Relaxed point defects in CuGa2AsTe2 (I-4m2)

Each is one defect in a periodic cell, named by the atoms that it adds and removes. Nearby atoms may have rearranged, and its site needn't be the most stable one. Unless it was free, the lattice is the bulk crystal's, which may come from another functional.

Ga in place of one Te atom (As9Cu9Ga19Te17, charge -3), loosely relaxed in r2SCAN+rVV10:
54
Lattice="12.4226 0 0 0 12.4226 0 6.2113 6.2113 8.8776" pbc="T T T"
Cu 4.133 0.105 0.031
Cu 8.261 0.058 0.023
Cu 12.412 12.414 0.017
Cu 4.169 4.228 0.066
Cu 8.25 4.181 0.06
Cu 4.108 8.446 0.052
Cu 8.382 8.383 0.156
Ga 6.224 8.01 0.902
Te 2.078 4.142 1.501
Te 10.381 4.134 1.486
Te 2.065 8.298 1.5
Te 10.478 8.277 1.504
Te 2.067 12.433 1.507
Te 6.203 12.355 1.472
Te 10.36 12.401 1.498
Te 6.218 4.125 1.561
Ga 6.19 9.775 2.565
Ga 6.261 6.542 2.841
Ga 10.375 6.204 3.137
Ga 14.549 6.227 3.133
Ga 6.17 14.418 3.062
Ga 10.313 14.481 3.125
Ga 10.333 10.327 3.174
Ga 14.535 10.347 3.165
Ga 14.496 14.495 3.154
As 4.285 10.291 4.295
As 8.157 10.256 4.295
As 4.232 6.201 4.382
As 8.272 6.221 4.397
As 12.459 6.223 4.494
As 12.436 10.406 4.52
As 4.128 14.448 4.51
As 8.239 14.44 4.465
As 12.397 14.503 4.505
Ga 8.243 4.155 5.734
Ga 4.133 8.28 5.711
Ga 8.297 8.289 5.748
Ga 8.329 12.269 5.744
Ga 4.095 4.166 5.777
Ga 16.461 12.267 5.786
Ga 12.407 4.154 5.88
Ga 12.426 8.312 5.855
Ga 12.394 12.459 5.943
Te 6.209 8.274 7.399
Te 10.331 8.395 7.448
Te 14.537 8.354 7.432
Te 6.201 12.393 7.369
Te 6.195 16.569 7.412
Te 10.269 16.681 7.42
Te 10.292 12.558 7.527
Te 14.506 16.593 7.481
Te 14.484 12.541 7.554
Cu 6.254 14.453 8.811
Cu 6.22 10.335 8.872

Ga in place of one Te atom (As9Cu9Ga19Te17, charge -2, atomic moments summing to 0.6 μB), loosely relaxed in r2SCAN+rVV10:
54
Lattice="12.4226 0 0 0 12.4226 0 6.2113 6.2113 8.8776" pbc="T T T"
Cu 4.158 0.068 0.033
Cu 8.263 0.074 0.036
Cu 0.006 4.126 0.004
Cu 0.037 8.252 0.017
Cu 8.315 8.392 0.032
Cu 12.423 12.417 0.011
Cu 4.167 4.165 0.056
Cu 8.249 4.188 0.059
Ga 6.249 8.13 1.078
Te 2.082 4.132 1.489
Te 6.214 4.116 1.55
Te 10.373 4.136 1.48
Te 2.142 8.278 1.485
Te 10.385 8.285 1.478
Te 2.086 12.417 1.485
Te 6.216 12.375 1.497
Te 10.368 12.412 1.483
Ga 6.232 9.93 2.746
Ga 6.141 6.478 2.868
Ga 10.322 6.207 3.12
Ga 14.522 6.202 3.129
Ga 10.354 10.342 3.143
Ga 14.548 10.342 3.138
Ga 6.195 14.434 3.077
Ga 10.34 14.483 3.111
Ga 14.514 14.481 3.126
As 4.179 6.189 4.427
As 8.218 6.218 4.39
As 4.251 10.315 4.358
As 8.229 10.296 4.364
As 12.423 6.231 4.458
As 12.451 10.375 4.479
As 4.142 14.455 4.494
As 8.27 14.464 4.465
As 12.423 14.502 4.478
Ga 4.12 8.281 5.749
Ga 4.117 4.143 5.794
Ga 8.249 4.161 5.76
Ga 12.422 4.161 5.831
Ga 8.284 8.271 5.765
Ga 12.424 8.301 5.842
Ga 4.062 12.312 5.8
Ga 8.269 12.334 5.767
Ga 12.422 12.439 5.872
Te 6.202 8.281 7.41
Te 10.331 8.346 7.435
Te 14.512 8.36 7.441
Te 6.195 12.417 7.411
Te 10.32 12.448 7.45
Te 6.206 16.559 7.434
Te 14.503 16.641 7.447
Te 10.321 16.655 7.415
Te 14.48 12.513 7.514
Cu 10.335 14.556 8.805

Ga in place of one Cu atom (As9Cu8Ga19Te18, charge +2), loosely relaxed in r2SCAN+rVV10:
54
Lattice="12.4226 0 0 0 12.4226 0 6.2113 6.2113 8.8776" pbc="T T T"
Cu 12.437 8.255 0.036
Cu 12.436 4.178 0.053
Te 6.233 4.131 1.442
Te 2.11 8.264 1.436
Te 6.236 8.268 1.444
Te 10.361 8.262 1.439
Te 6.216 12.406 1.449
Te 2.111 4.148 1.453
Te 10.359 4.144 1.451
Te 2.164 12.419 1.47
Te 10.277 12.419 1.496
Ga 6.212 6.196 3.052
Ga 10.371 6.204 3.075
Ga 14.493 6.21 3.079
Ga 6.197 10.319 3.066
Ga 10.354 10.265 3.111
Ga 14.477 10.274 3.1
Ga 6.203 14.489 3.052
Ga 14.476 14.549 3.106
Ga 10.361 14.557 3.118
As 4.151 6.211 4.422
As 8.286 6.211 4.41
As 12.43 6.221 4.434
As 4.135 10.349 4.436
As 8.263 10.356 4.44
As 12.419 10.363 4.446
As 4.143 14.478 4.427
As 8.261 14.475 4.434
As 12.42 14.496 4.456
Ga 8.347 4.153 5.749
Ga 4.053 4.146 5.756
Ga 12.413 4.16 5.79
Ga 4.062 8.268 5.771
Ga 8.337 8.266 5.762
Ga 12.418 8.283 5.79
Ga 4.105 12.414 5.802
Ga 8.276 12.416 5.816
Ga 12.404 12.425 5.816
Te 10.357 8.327 7.417
Te 14.472 8.322 7.432
Te 6.207 8.377 7.4
Te 6.191 12.431 7.417
Te 10.34 12.446 7.428
Te 14.477 12.447 7.423
Te 6.207 16.491 7.372
Te 10.355 16.574 7.418
Te 14.472 16.574 7.426
Cu 10.383 6.23 8.815
Cu 14.463 6.225 8.832
Ga 6.208 6.209 8.873
Cu 10.37 10.374 8.874
Cu 14.497 10.377 8.875
Cu 10.377 14.501 8.87
Cu 14.497 14.497 8.872

Ga in place of one Cu atom (As9Cu8Ga19Te18, charge +1, atomic moments summing to 0.6 μB), relaxed in r2SCAN+rVV10:
54
Lattice="12.4226 0 0 0 12.4226 0 6.2113 6.2113 8.8776" pbc="T T T"
Cu 0.011 4.169 0.016
Cu 12.439 8.265 0.057
Te 2.094 4.134 1.446
Te 6.234 4.131 1.44
Te 10.369 4.136 1.444
Te 6.233 8.271 1.448
Te 6.237 12.411 1.443
Te 2.109 8.277 1.461
Te 10.36 8.266 1.453
Te 10.279 12.397 1.491
Te 2.199 12.371 1.56
Ga 6.207 6.195 3.06
Ga 10.359 6.197 3.078
Ga 14.488 6.201 3.072
Ga 6.202 10.331 3.07
Ga 10.352 10.289 3.112
Ga 14.5 10.292 3.139
Ga 6.199 14.485 3.059
Ga 10.355 14.527 3.099
Ga 14.484 14.525 3.102
As 4.138 6.206 4.419
As 8.28 6.208 4.421
As 12.424 6.214 4.435
As 8.27 10.349 4.436
As 4.146 10.36 4.433
As 12.415 10.351 4.449
As 4.137 14.483 4.432
As 8.266 14.48 4.434
As 12.418 14.494 4.447
Ga 4.079 8.292 5.727
Ga 4.076 4.143 5.755
Ga 8.315 4.147 5.772
Ga 12.409 4.149 5.792
Ga 8.31 8.273 5.765
Ga 12.41 8.279 5.797
Ga 4.116 12.416 5.798
Ga 8.271 12.413 5.808
Ga 12.403 12.42 5.807
Te 6.156 8.413 7.308
Te 10.341 8.308 7.421
Te 14.487 8.322 7.406
Te 10.339 12.447 7.428
Te 14.478 12.446 7.42
Te 6.197 12.451 7.424
Te 6.183 16.492 7.377
Te 10.347 16.583 7.425
Te 14.478 16.572 7.417
Cu 14.475 6.23 8.812
Cu 10.377 6.226 8.852
Ga 6.278 6.28 8.873
Cu 10.364 10.366 8.872
Cu 14.503 10.369 8.87
Cu 10.368 14.504 8.874
Cu 14.497 14.498 8.873

Te in place of one As atom (As24Cu25Ga50Te51, charge +1), relaxed in r2SCAN+rVV10:
150
Lattice="-10.3522 -10.3522 -8.8776 -10.3522 10.3522 -8.8776 10.3522 -10.3522 -8.8776" pbc="T T T"
Ga -8.075 -8.286 -23.679
Ga -8.26 -12.436 -23.552
As -6.203 -12.431 -22.193
Te -10.356 -8.287 -22.194
As -6.154 -8.282 -22.171
Ga -6.2 -10.372 -20.835
Ga -14.504 -6.19 -20.835
Ga -6.201 -6.19 -20.835
Ga -10.353 -6.005 -20.71
Te -4.144 -14.487 -19.218
Te -8.253 -10.355 -19.179
Te -4.139 -10.352 -19.209
Te -12.45 -6.208 -19.179
Te -8.253 -6.208 -19.18
Te -4.14 -6.212 -19.209
Te -16.558 -2.079 -19.221
Te -12.419 -2.069 -19.21
Te -8.283 -2.069 -19.209
Te -4.144 -2.078 -19.22
Cu -4.143 -12.423 -17.756
Cu -0.002 -12.425 -17.754
Cu -4.145 -8.282 -17.757
Cu -4.143 -4.142 -17.757
Cu -12.421 -8.28 -17.729
Cu -8.293 -8.281 -17.732
Cu -12.433 -4.129 -17.738
Cu -8.277 -4.129 -17.739
Te -2.075 -16.538 -16.331
Te -6.206 -12.428 -16.293
Te -2.073 -12.422 -16.302
Te -10.356 -8.281 -16.279
Te -6.211 -8.282 -16.298
Te -2.074 -8.285 -16.306
Te -14.503 -4.138 -16.289
Te -10.355 -4.139 -16.297
Te -6.206 -4.139 -16.293
Te -2.072 -4.147 -16.303
Te -18.631 -0.031 -16.332
Te -14.493 0.002 -16.3
Te -10.352 -0.003 -16.3
Te -6.213 0.001 -16.301
Te -2.074 -0.032 -16.332
Ga -2.286 2.066 -14.803
Ga -2.091 -14.483 -14.677
Ga 2.09 -14.485 -14.675
Ga -6.211 -10.354 -14.674
Ga 2.073 -10.351 -14.676
Ga -2.071 -10.35 -14.677
Ga -14.492 -6.21 -14.671
Ga -10.352 -6.203 -14.668
Ga -6.212 -6.211 -14.674
Ga -2.071 -6.219 -14.677
Ga 2.074 -6.218 -14.677
Ga -14.486 -2.066 -14.675
Ga -10.353 -2.068 -14.673
Ga -6.22 -2.068 -14.676
Ga -2.093 -2.087 -14.677
Ga -14.453 2.071 -14.68
Ga -10.353 2.069 -14.68
Ga -6.257 2.07 -14.682
As -4.148 -14.486 -13.317
As 4.148 -14.486 -13.316
As -0.001 -14.435 -13.339
As -8.28 -10.353 -13.317
As -4.14 -10.35 -13.319
As 4.141 -10.35 -13.318
As 0.001 -10.336 -13.323
As -12.422 -6.21 -13.315
As -8.28 -6.21 -13.316
As -4.139 -6.214 -13.319
As 0.002 -6.23 -13.324
As 4.141 -6.213 -13.317
As -12.421 -2.069 -13.314
As -8.284 -2.07 -13.314
As -4.149 -2.079 -13.316
As -0.001 -2.135 -13.34
As -12.406 2.071 -13.31
As -8.3 2.071 -13.309
As -4.204 2.069 -13.293
Ga -8.279 -12.421 -11.961
Ga -4.134 -12.415 -11.958
Ga 0.002 -12.381 -11.952
Ga 4.136 -12.415 -11.957
Ga -8.272 -8.281 -11.964
Ga -4.137 -8.282 -11.959
Ga 0 -8.282 -11.953
Ga 4.14 -8.282 -11.958
Ga 0.002 -4.186 -11.951
Ga -12.422 -4.141 -11.959
Ga -8.279 -4.141 -11.959
Ga -4.135 -4.149 -11.957
Ga 4.137 -4.148 -11.956
Ga -12.418 0 -11.956
Ga -8.286 -0.001 -11.955
Ga -4.154 -0.021 -11.956
Ga -12.42 4.144 -11.957
Ga -8.286 4.144 -11.956
Ga 0.001 -0.216 -11.831
Te -10.35 -8.284 -10.352
Te -6.208 -8.283 -10.335
Te -2.072 -8.281 -10.333
Te 2.072 -8.282 -10.334
Te 6.21 -8.283 -10.336
Te -10.351 -4.139 -10.335
Te -6.206 -4.134 -10.341
Te -2.068 -4.141 -10.332
Te 2.069 -4.142 -10.331
Te -10.352 -0.002 -10.328
Te -6.214 0 -10.33
Te -2.098 -0.001 -10.302
Te -10.354 4.141 -10.33
Te -6.213 4.141 -10.332
Te -10.351 8.276 -10.338
Cu -6.199 -10.361 -8.895
Cu -2.07 -10.351 -8.877
Cu 2.069 -10.35 -8.877
Cu 6.199 -10.36 -8.894
Cu -10.352 -10.349 -8.902
Cu -10.354 -6.221 -8.901
Cu -6.202 -6.205 -8.893
Cu -2.071 -6.212 -8.878
Cu 2.067 -6.213 -8.878
Cu 6.199 -6.206 -8.894
Cu -6.214 -2.071 -8.876
Cu -2.08 -2.081 -8.862
Cu 2.074 -2.082 -8.862
Cu -10.354 2.069 -8.878
Cu -6.214 2.071 -8.877
Cu -10.354 6.21 -8.878
Cu -6.214 6.21 -8.877
Te -8.281 -6.186 -7.453
Te -4.142 -6.214 -7.423
Te -0.001 -6.211 -7.422
Te 4.139 -6.215 -7.425
Te -8.285 -2.071 -7.423
Te -4.15 -2.076 -7.413
Te -0.002 -2.073 -7.42
Te -8.283 2.068 -7.425
Te -4.148 2.07 -7.416
Te -8.284 6.208 -7.423
Ga -4.134 -4.147 -5.798
Ga 0 -4.144 -5.797
Ga 4.133 -4.146 -5.799
Ga -4.14 -0.003 -5.794
Ga 0 -0.007 -5.792
As -2.068 -4.141 -4.437
As 2.069 -4.141 -4.438
As -2.07 0 -4.439
Ga -2.07 -2.069 -3.083
Ga -2.076 2.071 -3.086

As in place of one Te atom (As26Cu25Ga50Te49, charge -1), relaxed in r2SCAN+rVV10:
150
Lattice="-10.3522 -10.3522 -8.8776 -10.3522 10.3522 -8.8776 10.3522 -10.3522 -8.8776" pbc="T T T"
Ga -8.282 -12.419 -23.551
Ga -12.417 -8.28 -23.552
Ga -8.286 -8.281 -23.553
As -6.211 -12.419 -22.192
As -10.351 -8.278 -22.183
As -6.215 -8.28 -22.192
Ga -6.207 -14.494 -20.839
Ga -10.349 -10.346 -20.807
Ga -6.221 -10.349 -20.823
Ga -14.472 -6.21 -20.825
Ga -10.349 -6.21 -20.808
Ga -6.221 -6.21 -20.823
Te -4.126 -14.496 -19.23
Te -4.134 -10.354 -19.214
Te -8.279 -10.315 -19.182
Te -12.418 -6.243 -19.18
Te -8.278 -6.247 -19.182
Te -4.133 -6.21 -19.214
Te -16.568 -2.065 -19.229
Te -12.421 -2.073 -19.212
Te -8.276 -2.076 -19.211
Te -4.128 -2.067 -19.228
Cu -4.139 -16.562 -17.764
Cu -8.287 -12.411 -17.759
Cu -4.14 -12.43 -17.762
Cu -4.149 -8.282 -17.753
Cu -8.288 -4.151 -17.76
Cu -16.563 -4.132 -17.761
Cu -12.416 -4.145 -17.758
Cu -4.14 -4.134 -17.761
Cu -12.305 -8.273 -17.621
Cu -8.403 -8.282 -17.626
Te -2.068 -16.562 -16.304
Te -6.21 -12.419 -16.301
Te -2.068 -12.424 -16.303
As -10.351 -8.28 -16.341
Te -6.225 -8.28 -16.309
Te -2.071 -8.28 -16.301
Te -10.352 -4.174 -16.291
Te -14.494 -4.143 -16.301
Te -6.21 -4.142 -16.301
Te -2.068 -4.138 -16.301
Te -18.636 -0.001 -16.303
Te -14.496 0.003 -16.301
Te -10.353 -0.005 -16.3
Te -6.209 0.004 -16.302
Te -2.068 0.001 -16.303
Ga -10.35 -10.154 -14.828
Ga -10.346 -6.407 -14.828
Ga -6.208 -14.49 -14.677
Ga -2.067 -14.493 -14.675
Ga 2.07 -14.492 -14.675
Ga -2.069 -10.351 -14.677
Ga 2.073 -10.351 -14.678
Ga -6.221 -10.339 -14.671
Ga -14.477 -6.222 -14.671
Ga -6.219 -6.22 -14.67
Ga -2.068 -6.209 -14.676
Ga 2.075 -6.207 -14.678
Ga -14.493 -2.071 -14.678
Ga -10.351 -2.098 -14.689
Ga -6.208 -2.07 -14.677
Ga -2.067 -2.066 -14.673
Ga -14.497 2.072 -14.675
Ga -10.351 2.072 -14.681
Ga -6.206 2.073 -14.675
As -8.311 -10.338 -13.361
As -12.385 -6.226 -13.363
As -8.309 -6.226 -13.36
As -4.136 -14.493 -13.314
As 0.002 -14.498 -13.309
As 4.141 -14.493 -13.315
As 0.002 -10.351 -13.318
As -4.139 -10.349 -13.321
As 4.144 -10.349 -13.323
As -4.137 -6.211 -13.32
As 0.005 -6.208 -13.317
As 4.145 -6.211 -13.322
As -12.42 -2.078 -13.324
As -8.281 -2.076 -13.323
As -4.137 -2.065 -13.314
As 0.002 -2.06 -13.308
As -12.422 2.072 -13.32
As -8.281 2.072 -13.321
As -4.135 2.072 -13.314
Ga -8.284 -12.394 -11.991
Ga -4.136 -12.418 -11.962
Ga 0.004 -12.422 -11.957
Ga 4.144 -12.417 -11.962
Ga -8.268 -8.282 -11.99
Ga -4.137 -8.28 -11.958
Ga 0.005 -8.279 -11.957
Ga 4.15 -8.28 -11.96
Ga -12.409 -4.17 -11.992
Ga -8.284 -4.168 -11.992
Ga -4.135 -4.141 -11.961
Ga 0.005 -4.136 -11.956
Ga -12.42 -0.005 -11.967
Ga -8.278 -0.004 -11.966
Ga -12.419 4.149 -11.966
Ga -8.277 4.149 -11.966
Ga -4.121 0.004 -11.945
Te -10.349 -8.281 -10.363
Te -10.346 -4.146 -10.352
Te -6.215 -4.143 -10.352
Te -10.345 8.288 -10.351
Te -6.208 -8.281 -10.34
Te -2.066 -8.278 -10.334
Te 2.077 -8.281 -10.336
Te 6.221 -8.282 -10.342
Te -2.068 -4.129 -10.335
Te 2.076 -4.134 -10.334
Te -10.35 0 -10.339
Te -6.211 -0.001 -10.338
Te -2.065 0.044 -10.301
Te -10.348 4.142 -10.339
Te -6.209 4.145 -10.339
Cu -6.213 -10.353 -8.884
Cu -2.071 -10.351 -8.88
Cu 2.071 -10.354 -8.881
Cu 6.214 -10.352 -8.886
Cu -10.351 -10.344 -8.893
Cu -10.351 -6.217 -8.894
Cu -6.213 -6.208 -8.885
Cu -2.07 -6.202 -8.881
Cu 2.07 -6.207 -8.88
Cu -10.352 -2.077 -8.889
Cu -6.211 -2.076 -8.884
Cu -2.065 -2.052 -8.881
Cu -10.353 2.071 -8.881
Cu -6.208 2.073 -8.881
Cu -10.352 6.219 -8.888
Te -8.284 -6.209 -7.425
Te -4.144 -6.212 -7.424
Te 0 -6.202 -7.42
Te 4.143 -6.211 -7.425
Te -8.284 -2.071 -7.426
Te -4.141 -2.064 -7.422
Te -0.001 -2.033 -7.415
Te -8.282 2.072 -7.424
Te -4.133 2.073 -7.433
Te -8.284 6.216 -7.426
Ga -4.141 -4.137 -5.801
Ga 0 -4.108 -5.811
Ga -4.125 0.015 -5.794
As -2.034 0.014 -4.484
As -2.069 -4.131 -4.446
As 2.07 -4.132 -4.447
Ga -2.057 -2.041 -3.111
Ga -2.073 2.071 -3.116
